Relaxed surfaces of SrBaBe4N4 (I4/mcm)

Miller indices refer to the conventional cell with roughly a = 5.6 Å, c = 16.0 Å. A slab's termination, or an adsorbate's site, needn't be the most stable one. Unless it was free, the lattice is the bulk crystal's, which may come from another functional.

A (001) slab (4 Ba, 16 Be, 16 N and 4 Sr atoms), relaxed in r2SCAN+rVV10:
40
Lattice="5.6078 0 0 0 5.6078 0 0 0 31.8421" pbc="T T F"
Ba 0 0 8.282
Be 2.138 0.771 9.978
N 3.774 0.905 10.011
N 0.905 1.833 10.011
Be 4.837 2.138 9.978
Be 0.771 3.47 9.978
N 4.703 3.774 10.011
N 1.833 4.703 10.011
Be 3.47 4.837 9.978
Sr 0 0 11.921
Sr 2.804 2.804 11.908
Be 2.089 0.716 13.812
N 3.741 0.939 13.812
N 0.939 1.867 13.812
Be 4.892 2.089 13.812
Be 0.716 3.519 13.812
N 4.669 3.741 13.812
N 1.867 4.669 13.812
Be 3.519 4.892 13.812
Ba 0 0 15.922
Ba 2.804 2.804 15.92
Be 3.52 0.715 18.03
N 1.865 0.937 18.03
N 4.671 1.865 18.03
Be 0.715 2.088 18.03
Be 4.893 3.52 18.03
N 0.937 3.743 18.03
N 3.743 4.671 18.03
Be 2.088 4.893 18.03
Sr 0 0 19.934
Sr 2.804 2.804 19.921
N 1.899 0.971 21.831
N 4.637 1.899 21.831
N 0.971 3.709 21.831
N 3.709 4.637 21.831
Be 3.575 0.666 21.864
Be 0.666 2.033 21.864
Be 4.942 3.575 21.864
Be 2.033 4.942 21.864
Ba 2.804 2.804 23.561

A (001) slab (6 Ba, 24 Be, 24 N and 6 Sr atoms), relaxed in r2SCAN+rVV10 with the first 22 atoms held:
60
Lattice="5.6078 0 0 0 5.6078 0 0 0 39.8632" pbc="T T F"
Ba 0 0 15.921
Ba 2.804 2.804 15.921
Be 3.521 0.717 18.033
N 1.866 0.938 18.033
N 4.67 1.866 18.033
Be 0.717 2.087 18.033
Be 4.891 3.521 18.033
N 0.938 3.742 18.033
N 3.742 4.67 18.033
Be 2.087 4.891 18.033
Sr 0 0 19.932
Sr 2.804 2.804 19.932
Be 3.521 0.717 21.83
N 1.866 0.938 21.831
N 4.67 1.866 21.831
Be 0.717 2.087 21.83
Be 4.891 3.521 21.83
N 0.938 3.742 21.831
N 3.742 4.67 21.831
Be 2.087 4.891 21.83
Ba 0 0 23.942
Ba 2.804 2.804 23.942
Ba 0 0 8.282
Be 2.138 0.771 9.978
N 3.774 0.905 10.011
N 0.905 1.833 10.011
Be 4.837 2.138 9.978
Be 0.771 3.47 9.978
N 4.703 3.774 10.011
N 1.833 4.703 10.011
Be 3.47 4.837 9.978
Sr 0 0 11.921
Sr 2.804 2.804 11.908
Be 2.089 0.716 13.812
N 3.741 0.939 13.812
N 0.939 1.867 13.812
Be 4.892 2.089 13.812
Be 0.716 3.519 13.812
N 4.669 3.741 13.812
N 1.867 4.669 13.812
Be 3.519 4.892 13.812
Be 2.089 0.716 26.052
N 3.741 0.939 26.051
N 0.939 1.867 26.051
Be 4.892 2.089 26.052
Be 0.716 3.519 26.052
N 4.669 3.741 26.051
N 1.867 4.669 26.051
Be 3.519 4.892 26.052
Sr 0 0 27.942
Sr 2.804 2.804 27.955
Be 2.138 0.771 29.885
N 3.774 0.905 29.852
N 0.905 1.833 29.852
Be 4.837 2.138 29.885
Be 0.771 3.47 29.885
N 4.703 3.774 29.852
N 1.833 4.703 29.852
Be 3.47 4.837 29.885
Ba 0 0 31.582
